Relaxed structures from a DFT study of these cases:
- methoxo(methyl)bis(methylcyclopentadienyl)hafnium adsorbed on a full inhibitor layer of acetic acid (bound by AcOH + NH2* → C2H3O2* + NH3; 4.3 per nm²) on amorphous Si3N4 with 4.3 NH2 and 4.3 NH per nm²
- the reaction N-H* + Hf(MeCp)2Me(OMe) → N-Hf(MeCp)2Me* + MeOH (Hf(MeCp)2Me(OMe) = methoxo(methyl)bis(methylcyclopentadienyl)hafnium) at a full inhibitor layer of acetic acid (bound by AcOH + NH2* → C2H3O2* + NH3; 4.3 per nm²) on amorphous Si3N4 with 4.3 NH2 and 4.3 NH per nm²
- the reaction N-H* + Hf(MeCp)2Me(OMe) → N-Hf(MeCp)2(OMe)* + CH4 (Hf(MeCp)2Me(OMe) = methoxo(methyl)bis(methylcyclopentadienyl)hafnium) at a full inhibitor layer of acetic acid (bound by AcOH + NH2* → C2H3O2* + NH3; 4.3 per nm²) on amorphous Si3N4 with 4.3 NH2 and 4.3 NH per nm²
- the reaction [C2H3O2]* + Hf(MeCp)2Me(OMe) → Me* + [C2H3O2]Hf(MeCp)2(OMe) (Hf(MeCp)2Me(OMe) = methoxo(methyl)bis(methylcyclopentadienyl)hafnium) at a full inhibitor layer of acetic acid (bound by AcOH + NH2* → C2H3O2* + NH3; 4.3 per nm²) on amorphous Si3N4 with 4.3 NH2 and 4.3 NH per nm²
- methoxo(methyl)bis(methylcyclopentadienyl)hafnium adsorbed on a full inhibitor layer of acetic acid (bound by AcOH + NH2* → C2H3O2* + NH3; 4.3 per nm²), less one molecule per cell, on amorphous Si3N4 with 4.3 NH2 and 4.3 NH per nm²
- the reaction N-H* + Hf(MeCp)2Me(OMe) → N-Hf(MeCp)2(OMe)* + CH4 (Hf(MeCp)2Me(OMe) = methoxo(methyl)bis(methylcyclopentadienyl)hafnium) at a full inhibitor layer of acetic acid (bound by AcOH + NH2* → C2H3O2* + NH3; 4.3 per nm²), less one molecule per cell, on amorphous Si3N4 with 4.3 NH2 and 4.3 NH per nm²
- the reaction [C2H3O2]* + Hf(MeCp)2Me(OMe) → Me* + [C2H3O2]Hf(MeCp)2(OMe) (Hf(MeCp)2Me(OMe) = methoxo(methyl)bis(methylcyclopentadienyl)hafnium) at a full inhibitor layer of acetic acid (bound by AcOH + NH2* → C2H3O2* + NH3; 4.3 per nm²), less one molecule per cell, on amorphous Si3N4 with 4.3 NH2 and 4.3 NH per nm²
- the reaction N-H* + Hf(MeCp)2Me(OMe) → N-Hf(MeCp)2Me* + MeOH (Hf(MeCp)2Me(OMe) = methoxo(methyl)bis(methylcyclopentadienyl)hafnium) at a full inhibitor layer of acetic acid (bound by AcOH + NH2* → C2H3O2* + NH3; 4.3 per nm²), less one molecule per cell, on amorphous Si3N4 with 4.3 NH2 and 4.3 NH per nm²

They can include metastable forms and reference structures, such as a clean host or a free molecule. Learned potentials proposed many of the starting structures, and made any amorphous part.

A slab (C9H33N41O8Si31), relaxed in r2SCAN+rVV10 with the first 39 atoms held:
122
Lattice="10.7284 0 0 0.5929 10.8538 0 0 0 27.5" pbc="T T F"
H 2.188 4.547 6
H 5.754 2.33 6.18
H 10.494 4.261 6.169
H 3.997 7.335 6.398
H 6.981 8.052 6.417
H 3.483 2.948 6.589
H 6.258 10.457 6.727
H 5.228 4.859 6.786
Si 1.007 4.577 6.898
H 1.956 8.568 7.009
H 10.335 1.802 7.178
N 3.734 6.919 7.282
Si 5.192 1.868 7.478
N 3.711 2.662 7.536
N 8.811 6.255 7.483
H 2.967 10.382 7.474
N 5.474 0.144 7.553
H 8.732 0.884 7.605
H 11.187 8.916 7.608
N 0.959 6.191 7.706
Si 7.428 7.49 7.714
N 8.138 0.096 7.828
Si 4.791 5.75 7.882
Si 2.231 7.385 7.867
N 10.335 8.554 8.019
N 1.193 3.546 8.275
Si 10.277 6.88 8.401
N 3.258 10.443 8.433
Si 10.619 2.415 8.501
N 6.178 6.616 8.522
Si 6.697 0.455 8.707
N 6.376 2.136 8.839
Si 2.889 3.427 8.774
Si 9.291 9.658 8.783
Si 8.696 4.95 8.914
N 7.897 8.588 8.904
N 9.094 3.269 8.985
N 3.942 4.813 9.137
N 2.371 7.853 9.543
Si 2.258 0.793 9.614
N 0.536 1.149 9.577
Si 3.478 9.259 9.639
Si 7.489 3.04 9.839
N 9.796 5.965 9.786
N 7.273 4.751 9.888
N 3.08 2.262 9.987
N 4.978 8.635 9.99
Si 6.627 8.928 10.019
Si 6.413 6.209 10.223
N 7.106 10.533 10.342
N 9.646 10.52 10.308
Si 3.933 5.079 10.829
N 3.403 10.561 10.809
Si 10.519 0.262 10.903
Si 1.993 7.073 11.107
N 6.962 7.635 11.146
N 5.001 6.28 11.234
N 2.306 5.335 11.276
Si 10.035 5.758 11.446
N 7.769 2.491 11.476
Si 8.431 10.284 11.501
Si 3.66 2.447 11.6
N 4.664 3.783 11.631
Si 4.77 7.952 11.634
N 0.961 9.687 11.622
N 0.403 7.046 11.741
N 10.509 4.11 11.817
N 3.068 8.018 12.129
N 4.734 1.247 12.16
N 10.454 1.36 12.292
Si 9.419 2.766 12.261
Si 1.441 4.237 12.326
N 8.981 8.819 12.325
Si 4.346 10.704 12.27
Si 10.652 8.553 12.42
Si 6.427 1.701 12.488
N 2.21 2.698 12.547
N 8.708 6.014 12.491
H 4.889 4.095 12.573
Si 7.899 7.504 12.587
N 5.21 9.283 12.679
Si 2.141 9.354 12.847
N 7.257 0.263 12.859
H 6.137 9.519 13.01
Si 1.269 1.397 13.202
H 8.605 5.344 13.241
N 2.908 10.847 13.308
H 7.758 0.221 13.743
O 6.28 2.704 13.83
O 9.055 3.217 13.828
O 1.325 4.964 13.856
N 0.871 8.77 13.872
O 3.542 5.133 14.147
H 6.11 6.91 14.221
C 7.035 7.494 14.236
C 2.412 5.336 14.541
H 0.981 8.054 14.574
H 6.805 8.478 14.64
O 0.835 1.816 14.737
H 7.72 7.008 14.939
C 5.668 2.244 14.96
C 8.934 2.613 15.029
O 5.278 1.108 15.072
O 8.625 1.457 15.173
H 4.701 3.964 15.689
C 2.11 6.032 15.833
H 2.865 0.202 15.875
C 1.61 1.885 15.861
H 1.049 6.24 15.949
H 2.698 6.949 15.887
C 5.52 3.309 15.995
H 8.705 4.51 15.987
C 9.231 3.568 16.142
H 10.302 3.788 16.122
H 6.416 3.924 16.054
O 1.892 2.956 16.331
H 1.791 10.693 16.315
C 2.001 0.566 16.437
H 2.428 5.379 16.646
H 5.287 2.858 16.955
H 8.96 3.129 17.098
H 2.28 0.691 17.48

A molecule (C15H20HfO3), relaxed in r2SCAN+rVV10:
39
C15H20HfO3
C 0.648 -0.514 -4.056
C 0.559 -0.205 -2.597
O -0.36 -0.73 -1.889
O 1.372 0.574 -2.031
H 0.68 -1.594 -4.197
H 1.524 -0.048 -4.5
H -0.255 -0.154 -4.552
Hf 0.288 0.233 0.006
C -0.159 2.289 1.359
C -1.452 1.89 0.949
C -2.558 1.449 1.845
C -1.497 2.013 -0.46
C -0.261 2.543 -0.906
C 0.572 2.71 0.213
H 0.188 2.313 2.382
H -2.218 0.701 2.561
H -3.378 1.015 1.274
H -2.954 2.301 2.404
H -2.341 1.757 -1.084
H 0.014 2.742 -1.929
H 1.587 3.077 0.201
C 1.423 -0.676 2.056
C 1.438 -1.759 1.143
C 0.729 -3.058 1.304
C 2.241 -1.367 0.05
C 2.782 -0.081 0.32
C 2.28 0.342 1.56
H 0.866 -0.648 2.981
H 1.344 -3.759 1.876
H 0.514 -3.513 0.336
H -0.215 -2.918 1.828
H 2.427 -1.959 -0.835
H 3.412 0.489 -0.344
H 2.491 1.285 2.041
C -2.383 -1.357 0.12
O -1.171 -0.925 0.661
H -2.889 -0.576 -0.465
H -3.059 -1.67 0.924
H -2.229 -2.21 -0.551

A slab (C22H52HfN42O9Si31), relaxed in r2SCAN+rVV10 with the first 39 atoms held:
157
Lattice="10.7284 0 0 0.5929 10.8538 0 0 0 30" pbc="T T F"
H 2.188 4.547 6
H 5.754 2.33 6.18
H 10.494 4.261 6.169
H 3.997 7.335 6.398
H 6.981 8.052 6.417
H 3.483 2.948 6.589
H 6.258 10.457 6.727
H 5.228 4.859 6.786
Si 1.007 4.577 6.898
H 1.956 8.568 7.009
H 10.335 1.802 7.178
N 3.734 6.919 7.282
Si 5.192 1.868 7.478
N 3.711 2.662 7.536
N 8.811 6.255 7.483
H 2.967 10.382 7.474
N 5.474 0.144 7.553
H 8.732 0.884 7.606
H 11.187 8.916 7.608
N 0.959 6.191 7.706
Si 7.428 7.49 7.714
N 8.138 0.096 7.828
Si 4.791 5.75 7.882
Si 2.231 7.385 7.867
N 10.335 8.554 8.019
N 1.193 3.546 8.275
Si 10.277 6.88 8.401
N 3.258 10.443 8.433
Si 10.619 2.415 8.501
N 6.178 6.616 8.522
Si 6.697 0.455 8.707
N 6.376 2.136 8.839
Si 2.889 3.427 8.774
Si 9.291 9.658 8.783
Si 8.696 4.95 8.914
N 7.897 8.588 8.904
N 9.094 3.269 8.985
N 3.942 4.813 9.137
N 2.371 7.853 9.543
Si 2.258 0.794 9.616
N 0.538 1.147 9.569
Si 3.476 9.261 9.636
Si 7.486 3.035 9.848
N 9.798 5.964 9.786
N 7.276 4.749 9.897
N 3.083 2.263 9.987
N 4.978 8.642 9.995
Si 6.627 8.928 10.017
Si 6.411 6.203 10.216
N 7.109 10.53 10.344
N 9.647 10.519 10.306
Si 3.94 5.077 10.832
N 3.396 10.557 10.813
Si 10.515 0.278 10.9
Si 1.997 7.066 11.103
N 6.985 7.62 11.125
N 4.996 6.294 11.217
N 2.319 5.336 11.295
Si 10.057 5.748 11.446
N 7.736 2.469 11.481
Si 8.435 10.289 11.497
Si 3.663 2.452 11.602
Si 4.745 7.954 11.629
N 0.954 9.696 11.621
N 4.668 3.789 11.651
N 0.41 7.049 11.731
N 10.531 4.104 11.797
N 4.733 1.239 12.133
N 3.059 8.015 12.128
N 10.446 1.368 12.278
Si 9.395 2.795 12.313
Si 1.443 4.228 12.327
N 8.99 8.827 12.34
Si 4.341 10.708 12.276
Si 10.664 8.55 12.413
Si 6.412 1.681 12.482
N 2.209 2.685 12.536
N 8.767 6.03 12.524
Si 7.955 7.488 12.51
H 4.905 4.113 12.589
N 5.193 9.275 12.683
Si 2.141 9.362 12.832
N 7.264 0.259 12.863
H 6.095 9.443 13.105
Si 1.257 1.4 13.188
H 8.518 5.267 13.154
N 2.896 10.851 13.315
H 7.603 0.042 13.789
O 6.261 2.577 13.897
N 8.947 3.318 13.87
O 1.311 4.882 13.888
O 7.108 7.678 13.948
N 0.884 8.76 13.873
O 6.309 5.586 14.042
H 8.069 3.06 14.29
O 3.499 4.724 14.356
C 6.298 6.715 14.466
H 1.025 7.991 14.514
H 9.686 3.417 14.554
O 0.751 1.902 14.681
C 2.363 4.934 14.724
O 4.889 1.164 15.006
C 5.547 2.176 14.986
H 4.944 8.136 15.267
H 9.673 7.541 15.357
H 9.699 10.229 15.435
H 7.087 9.574 15.527
C 5.447 7.219 15.581
H 5.69 4.136 15.784
H 8.211 5.417 15.847
H 4.722 6.455 15.848
H 2.049 10.492 15.857
H 2.827 0.702 16.018
C 0.953 1.704 15.998
C 5.736 3.107 16.136
C 1.979 5.276 16.126
H 1.653 6.318 16.18
C 9.004 10.481 16.228
C 7.632 10.115 16.287
C 1.805 0.535 16.371
H 1.138 4.664 16.45
C 9.962 7.424 16.392
H 6.077 7.467 16.443
H 6.73 2.925 16.556
H 0.754 9.033 16.699
O 0.441 2.461 16.787
H 2.83 5.131 16.788
H 4.99 2.906 16.901
C 8.547 5.313 16.88
H 9.064 4.351 16.962
C 10.928 8.199 17.099
C 9.475 6.418 17.26
C 8.727 0.307 17.422
H 1.792 0.406 17.45
H 7.667 5.267 17.523
H 5.163 9.666 17.455
C 7.086 10.607 17.501
H 4.529 0.555 17.703
H 9.691 0.702 17.703
C 5.668 10.496 17.95
Hf 8.73 8.765 18.069
C 7.547 0.376 18.205
C 10.988 7.707 18.416
C 10.082 6.62 18.518
O 7.071 7.835 18.492
H 5.714 6.302 18.683
H 5.604 10.337 19.027
H 7.468 0.83 19.181
H 0.87 8.098 19.214
C 6.483 6.832 19.262
H 9.895 6.037 19.408
H 7.217 6.095 19.614
H 5.998 7.269 20.142
C 9.188 9.279 20.213
H 10.022 9.974 20.358
H 8.304 9.745 20.662
H 9.411 8.378 20.793

A slab (C22H52HfN42O9Si31), relaxed in r2SCAN+rVV10 with the first 39 atoms held:
157
Lattice="10.7284 0 0 0.5929 10.8538 0 0 0 30" pbc="T T F"
H 2.188 4.547 6
H 5.754 2.33 6.18
H 10.494 4.261 6.169
H 3.997 7.335 6.398
H 6.981 8.052 6.418
H 3.483 2.948 6.589
H 6.258 10.457 6.727
H 5.228 4.859 6.786
Si 1.007 4.577 6.898
H 1.956 8.568 7.009
H 10.335 1.802 7.178
N 3.734 6.919 7.282
Si 5.192 1.868 7.478
N 3.711 2.662 7.536
N 8.811 6.255 7.483
H 2.967 10.382 7.474
N 5.474 0.144 7.553
H 8.732 0.884 7.606
H 11.187 8.916 7.608
N 0.959 6.191 7.706
Si 7.428 7.49 7.714
N 8.138 0.096 7.828
Si 4.791 5.75 7.882
Si 2.231 7.385 7.867
N 10.335 8.554 8.019
N 1.193 3.546 8.275
Si 10.277 6.88 8.401
N 3.258 10.443 8.433
Si 10.619 2.415 8.501
N 6.178 6.616 8.522
Si 6.697 0.455 8.707
N 6.376 2.136 8.839
Si 2.889 3.427 8.774
Si 9.291 9.658 8.783
Si 8.696 4.95 8.914
N 7.897 8.588 8.904
N 9.094 3.269 8.985
N 3.942 4.813 9.137
N 2.371 7.853 9.543
Si 2.255 0.795 9.615
N 0.534 1.137 9.562
Si 3.481 9.261 9.636
Si 7.495 3.032 9.835
N 9.802 5.957 9.785
N 7.271 4.74 9.884
N 3.072 2.266 9.997
N 4.978 8.642 10.029
Si 6.638 8.918 10.036
Si 6.423 6.199 10.212
N 7.104 10.53 10.345
N 9.64 10.508 10.32
Si 3.935 5.092 10.827
N 3.406 10.56 10.812
Si 10.516 0.267 10.9
Si 1.963 7.071 11.104
N 7.048 7.586 11.078
N 5.011 6.291 11.236
N 2.306 5.343 11.277
N 7.767 2.461 11.455
Si 10.032 5.747 11.45
Si 8.423 10.317 11.52
Si 3.663 2.455 11.611
N 4.66 3.794 11.629
Si 4.701 7.941 11.639
N 0.952 9.685 11.621
N 11.104 7.058 11.737
N 10.53 4.11 11.816
N 3.031 7.993 12.149
N 4.74 1.26 12.179
N 10.477 1.363 12.269
Si 9.415 2.782 12.315
Si 1.447 4.236 12.321
Si 4.368 10.709 12.258
Si 10.632 8.563 12.432
N 8.947 8.844 12.391
Si 6.444 1.726 12.478
N 8.717 6 12.508
Si 7.928 7.477 12.507
N 2.225 2.701 12.575
H 4.905 4.104 12.567
N 5.266 9.285 12.606
Si 2.131 9.36 12.844
N 7.38 0.376 12.89
Si 1.268 1.391 13.197
H 8.612 5.311 13.253
N 2.927 10.837 13.32
H 5.575 9.163 13.56
O 6.273 2.775 13.788
O 6.897 7.496 13.835
H 7.887 10.736 13.768
N 9.009 3.304 13.894
O 1.34 4.946 13.863
N 0.86 8.785 13.874
O 3.55 5.073 14.209
H 8.416 2.717 14.462
H 9.816 3.563 14.453
C 2.411 5.264 14.595
H 0.963 8.079 14.588
O 0.727 1.799 14.706
C 5.809 2.299 14.966
O 5.49 1.141 15.115
C 7.117 7.016 15.079
H 9.482 0.079 15.256
H 5.085 6.46 15.364
H 3.289 1.605 15.534
O 8.202 6.653 15.463
H 4.974 4.089 15.698
C 1.284 2.278 15.846
C 2.082 5.874 15.921
C 5.859 7.028 15.888
C 8.756 0.24 16.041
C 5.734 3.366 16.007
H 2.48 6.891 15.956
H 5.501 8.057 15.981
H 8.127 9.229 15.963
H 6.687 3.896 16.062
H 1.014 5.883 16.112
H 10.184 7.99 16.197
H 1.383 9.864 16.177
C 2.519 1.583 16.307
O 0.744 3.185 16.426
C 8.324 10.186 16.424
H 2.305 0.527 16.476
H 2.582 5.304 16.705
C 8.683 1.354 16.9
H 9.352 2.202 16.905
H 6.039 6.613 16.876
H 5.485 2.929 16.97
C 10.776 8.31 17.042
C 1.071 9.296 17.041
H 2.882 2.041 17.224
C 7.58 10.763 17.483
H 5.475 10.458 17.562
C 7.599 1.14 17.796
C 6.369 10.189 18.135
H 8.813 6.7 18.179
H 6.42 9.1 18.191
C 10.651 7.79 18.351
C 1.565 9.401 18.359
Hf 9.909 10.228 18.36
H 7.305 1.796 18.603
H 10.214 5.711 18.556
H 0.467 1.56 18.694
H 2.328 10.082 18.702
C 9.74 6.677 18.755
H 6.253 10.57 19.15
C 0.852 8.482 19.166
C 10.464 1.054 19.332
H 9.763 1.822 19.678
H 9.499 6.715 19.817
O 8.873 9.761 19.924
H 0.271 0.681 20.212
H 0.98 8.343 20.23
H 7.763 8.416 21.006
C 8.633 9.077 21.108
H 9.493 8.465 21.411
H 8.424 9.786 21.918

A slab (C22H52HfN42O9Si31), relaxed in r2SCAN+rVV10 with the first 39 atoms held:
157
Lattice="10.7284 0 0 0.5929 10.8538 0 0 0 30" pbc="T T F"
H 2.188 4.547 6
H 5.754 2.33 6.18
H 10.494 4.261 6.169
H 3.997 7.335 6.398
H 6.981 8.052 6.418
H 3.483 2.948 6.589
H 6.258 10.457 6.727
H 5.228 4.859 6.786
Si 1.007 4.577 6.898
H 1.956 8.568 7.009
H 10.335 1.802 7.178
N 3.734 6.919 7.282
Si 5.192 1.868 7.478
N 3.711 2.662 7.536
N 8.811 6.255 7.483
H 2.967 10.382 7.474
N 5.474 0.144 7.553
H 8.732 0.884 7.606
H 11.187 8.916 7.608
N 0.959 6.191 7.706
Si 7.428 7.49 7.714
N 8.138 0.096 7.828
Si 4.791 5.75 7.882
Si 2.231 7.385 7.867
N 10.335 8.554 8.019
N 1.193 3.546 8.275
Si 10.277 6.88 8.401
N 3.258 10.443 8.433
Si 10.619 2.415 8.501
N 6.178 6.616 8.522
Si 6.697 0.455 8.707
N 6.376 2.136 8.839
Si 2.889 3.427 8.774
Si 9.291 9.658 8.783
Si 8.696 4.95 8.914
N 7.897 8.588 8.904
N 9.094 3.269 8.985
N 3.942 4.813 9.137
N 2.371 7.853 9.543
Si 2.255 0.795 9.615
N 0.535 1.137 9.562
Si 3.481 9.261 9.636
Si 7.495 3.033 9.835
N 9.802 5.957 9.785
N 7.271 4.74 9.884
N 3.073 2.266 9.997
N 4.978 8.643 10.029
Si 6.637 8.918 10.035
Si 6.423 6.198 10.213
N 7.105 10.529 10.345
N 9.641 10.508 10.32
Si 3.935 5.092 10.827
N 3.406 10.561 10.812
Si 10.516 0.266 10.9
Si 1.963 7.071 11.104
N 7.047 7.587 11.079
N 5.012 6.291 11.236
N 2.307 5.343 11.278
Si 10.033 5.747 11.449
N 7.766 2.461 11.457
Si 8.424 10.316 11.52
Si 3.663 2.456 11.612
N 4.66 3.795 11.632
Si 4.702 7.94 11.64
N 0.952 9.685 11.622
N 11.105 7.057 11.738
N 10.531 4.11 11.815
N 3.032 7.993 12.149
N 4.74 1.26 12.179
N 10.477 1.363 12.269
Si 9.415 2.783 12.315
Si 1.448 4.236 12.32
Si 4.369 10.709 12.258
Si 10.632 8.563 12.433
N 8.948 8.843 12.391
Si 6.444 1.723 12.48
N 8.717 5.999 12.506
Si 7.929 7.476 12.506
N 2.226 2.701 12.576
H 4.901 4.106 12.57
N 5.267 9.285 12.607
Si 2.131 9.36 12.845
N 7.381 0.374 12.89
Si 1.268 1.392 13.197
H 8.614 5.307 13.25
N 2.928 10.838 13.321
H 5.57 9.164 13.563
O 6.275 2.761 13.8
O 6.895 7.491 13.836
H 7.878 10.728 13.763
N 9.008 3.311 13.892
O 1.338 4.951 13.86
N 0.862 8.783 13.874
O 3.546 5.086 14.216
H 8.403 2.735 14.458
H 9.815 3.564 14.454
C 2.404 5.279 14.594
H 0.963 8.081 14.592
O 0.727 1.801 14.706
C 5.794 2.282 14.97
O 5.474 1.123 15.111
C 7.145 7.038 15.083
H 9.45 0.15 15.257
H 5.128 6.44 15.401
H 3.264 1.538 15.53
O 8.247 6.718 15.457
H 4.941 4.065 15.695
C 1.282 2.294 15.84
C 2.067 5.903 15.911
H 2.485 6.912 15.948
C 5.899 7.024 15.911
C 5.702 3.347 16.011
H 5.523 8.046 16.009
H 8.117 9.275 15.971
C 8.731 0.296 16.05
H 6.651 3.883 16.076
H 0.996 5.933 16.086
H 10.173 8.028 16.205
H 1.365 9.906 16.156
C 2.511 1.597 16.316
O 0.744 3.21 16.407
C 8.312 10.231 16.437
H 2.262 0.564 16.566
H 2.541 5.325 16.706
C 8.656 1.403 16.92
H 9.319 2.256 16.926
H 6.106 6.616 16.898
H 5.448 2.908 16.971
C 10.774 8.352 17.042
C 1.066 9.341 17.026
H 2.906 2.101 17.195
C 7.572 10.792 17.507
H 5.47 10.477 17.612
C 7.582 1.172 17.824
H 8.876 6.681 18.127
H 6.431 9.109 18.195
C 6.374 10.199 18.166
C 1.574 9.451 18.339
C 10.662 7.838 18.354
Hf 9.916 10.273 18.359
H 7.293 1.817 18.641
H 0.474 1.609 18.671
H 10.273 5.765 18.674
H 2.34 10.134 18.671
C 9.757 6.726 18.77
C 0.871 8.536 19.157
H 6.274 10.554 19.192
C 10.479 1.101 19.316
H 9.781 1.866 19.672
H 9.436 6.826 19.806
O 8.898 9.81 19.939
H 0.297 0.725 20.189
H 1.011 8.402 20.221
H 7.851 8.468 21.087
C 8.717 9.141 21.142
H 9.596 8.543 21.419
H 8.534 9.859 21.95

A slab (C8H32N42O8Si31), relaxed in r2SCAN+rVV10 with the first 39 atoms held:
121
Lattice="10.7284 0 0 0.5929 10.8538 0 0 0 25" pbc="T T F"
H 2.188 4.547 6
H 5.754 2.33 6.18
H 10.494 4.261 6.169
H 3.997 7.335 6.398
H 6.981 8.052 6.418
H 3.483 2.948 6.589
H 6.258 10.457 6.727
H 5.228 4.859 6.786
Si 1.007 4.577 6.898
H 1.956 8.568 7.009
H 10.335 1.802 7.179
N 3.734 6.919 7.282
Si 5.192 1.868 7.478
N 3.711 2.662 7.536
N 8.811 6.255 7.483
H 2.967 10.382 7.474
N 5.474 0.144 7.553
H 8.732 0.884 7.606
H 11.187 8.916 7.608
N 0.959 6.191 7.706
Si 7.428 7.49 7.714
N 8.138 0.096 7.828
Si 4.791 5.75 7.882
Si 2.231 7.385 7.867
N 10.335 8.554 8.019
N 1.193 3.546 8.275
Si 10.277 6.88 8.401
N 3.258 10.443 8.433
Si 10.619 2.415 8.501
N 6.178 6.616 8.522
Si 6.697 0.455 8.707
N 6.376 2.136 8.839
Si 2.889 3.427 8.774
Si 9.291 9.658 8.783
Si 8.696 4.95 8.914
N 7.897 8.588 8.904
N 9.094 3.269 8.985
N 3.942 4.813 9.137
N 2.371 7.853 9.543
Si 2.257 0.796 9.614
N 0.537 1.141 9.565
Si 3.479 9.261 9.636
Si 7.492 3.033 9.837
N 9.804 5.957 9.784
N 7.27 4.74 9.883
N 3.078 2.266 9.995
N 4.977 8.645 10.03
Si 6.637 8.917 10.035
Si 6.421 6.199 10.213
N 7.107 10.529 10.343
N 9.645 10.519 10.316
Si 3.931 5.093 10.828
N 3.407 10.561 10.808
Si 10.521 0.27 10.904
Si 1.961 7.074 11.107
N 7.042 7.587 11.08
N 5.008 6.292 11.233
N 2.304 5.344 11.278
Si 10.034 5.75 11.449
N 7.757 2.467 11.468
Si 8.429 10.316 11.511
Si 3.663 2.456 11.61
N 4.656 3.799 11.641
Si 4.7 7.94 11.639
N 0.953 9.687 11.626
N 11.103 7.062 11.743
N 10.528 4.109 11.81
N 3.03 7.997 12.149
N 4.742 1.257 12.168
N 10.478 1.37 12.273
Si 9.414 2.786 12.31
Si 1.445 4.236 12.323
Si 4.369 10.706 12.252
Si 10.632 8.569 12.443
N 8.95 8.845 12.373
Si 6.44 1.712 12.484
N 8.708 5.996 12.491
Si 7.932 7.481 12.503
N 2.225 2.703 12.569
H 4.889 4.114 12.58
N 5.269 9.283 12.609
N 7.391 0.371 12.889
Si 2.131 9.363 12.851
Si 1.271 1.392 13.197
H 8.622 5.316 13.245
N 2.933 10.84 13.311
H 5.54 9.151 13.574
H 7.837 10.68 13.726
O 6.234 2.702 13.846
N 9.002 3.312 13.889
O 1.309 4.958 13.853
O 6.929 7.498 13.856
N 0.859 8.802 13.884
O 3.506 5.19 14.235
H 8.321 2.796 14.422
H 9.807 3.516 14.47
C 2.352 5.358 14.583
H 0.928 8.116 14.621
O 0.79 1.802 14.724
C 5.686 2.185 14.97
O 5.438 1.005 15.092
C 7.344 7.181 15.106
O 8.503 7.007 15.384
H 4.746 3.966 15.617
H 5.37 6.54 15.61
H 3.033 0.501 15.897
C 1.482 1.936 15.888
C 1.968 6.031 15.865
H 0.898 6.216 15.924
C 5.45 3.228 16.011
H 2.538 6.956 15.966
C 6.19 7.105 16.057
H 6.383 3.756 16.219
H 5.826 8.12 16.245
H 2.037 10.676 16.224
C 2.09 0.678 16.421
O 1.539 3.007 16.433
H 2.249 5.369 16.685
H 5.058 2.772 16.916
H 6.507 6.665 16.998
H 2.286 0.795 17.484

A slab (C8H32N42O8Si31), relaxed in r2SCAN+rVV10 with the first 39 atoms held:
121
Lattice="10.7284 0 0 0.5929 10.8538 0 0 0 25" pbc="T T F"
H 2.188 4.547 6
H 5.754 2.33 6.18
H 10.494 4.261 6.169
H 3.997 7.335 6.398
H 6.981 8.052 6.418
H 3.483 2.948 6.589
H 6.258 10.457 6.727
H 5.228 4.859 6.786
Si 1.007 4.577 6.898
H 1.956 8.568 7.009
H 10.335 1.802 7.179
N 3.734 6.919 7.282
Si 5.192 1.868 7.478
N 3.711 2.662 7.536
N 8.811 6.255 7.483
H 2.967 10.382 7.474
N 5.474 0.144 7.553
H 8.732 0.884 7.606
H 11.187 8.916 7.608
N 0.959 6.191 7.706
Si 7.428 7.49 7.714
N 8.138 0.096 7.828
Si 4.791 5.75 7.882
Si 2.231 7.385 7.867
N 10.335 8.554 8.019
N 1.193 3.546 8.275
Si 10.277 6.88 8.401
N 3.258 10.443 8.433
Si 10.619 2.415 8.501
N 6.178 6.616 8.522
Si 6.697 0.455 8.707
N 6.376 2.136 8.839
Si 2.889 3.427 8.774
Si 9.291 9.658 8.783
Si 8.696 4.95 8.914
N 7.897 8.588 8.904
N 9.094 3.269 8.985
N 3.942 4.813 9.137
N 2.371 7.853 9.543
Si 2.26 0.795 9.616
N 0.54 1.139 9.561
Si 3.484 9.26 9.635
Si 7.492 3.035 9.837
N 9.796 5.963 9.787
N 7.27 4.743 9.881
N 3.079 2.266 9.998
N 4.979 8.634 10.023
Si 6.638 8.918 10.035
Si 6.421 6.197 10.212
N 7.104 10.53 10.341
N 9.643 10.517 10.314
Si 3.934 5.09 10.83
N 3.418 10.56 10.81
Si 10.518 0.27 10.898
Si 1.967 7.071 11.105
N 7.053 7.582 11.078
N 5.013 6.29 11.241
N 2.308 5.342 11.284
Si 10.041 5.74 11.444
N 7.755 2.485 11.466
Si 8.424 10.318 11.511
Si 3.667 2.454 11.615
N 4.657 3.797 11.638
Si 4.698 7.941 11.637
N 0.961 9.687 11.613
N 11.111 7.054 11.743
N 10.526 4.102 11.805
N 3.032 7.997 12.146
N 4.743 1.262 12.197
N 10.482 1.364 12.267
Si 9.401 2.763 12.33
Si 1.439 4.231 12.32
Si 4.376 10.707 12.259
Si 10.643 8.569 12.426
N 8.962 8.849 12.368
Si 6.451 1.731 12.505
N 8.718 5.996 12.504
Si 7.945 7.488 12.494
N 2.226 2.703 12.573
H 4.905 4.103 12.576
N 5.264 9.279 12.604
Si 2.135 9.366 12.845
N 7.353 0.351 12.872
Si 1.27 1.39 13.19
N 2.932 10.841 13.316
H 8.795 5.525 13.4
H 5.681 9.181 13.518
O 6.223 2.778 13.812
H 7.996 10.783 13.786
N 8.947 3.031 13.94
O 1.316 4.924 13.87
O 6.998 7.57 13.883
N 0.864 8.797 13.872
H 8.189 3.651 14.168
O 3.51 5.178 14.283
C 2.35 5.295 14.63
H 0.964 8.118 14.61
O 0.713 1.796 14.697
H 9.638 2.978 14.675
C 5.977 2.274 15.042
C 7.002 6.812 15.002
H 3.279 2.522 15.147
O 5.818 1.09 15.239
O 7.832 5.966 15.231
H 4.928 6.889 15.371
H 2.981 0.929 15.796
C 1.299 2.246 15.831
H 5.217 4.109 15.792
C 2.764 1.986 15.949
H 0.957 6.325 15.9
C 5.852 7.156 15.892
C 1.919 5.818 15.965
C 5.934 3.339 16.087
H 5.834 8.23 16.084
H 6.91 3.824 16.153
H 2.684 6.465 16.389
O 0.627 2.82 16.648
H 1.765 4.963 16.63
H 5.921 6.605 16.826
H 3.129 2.322 16.916
H 5.668 2.906 17.047
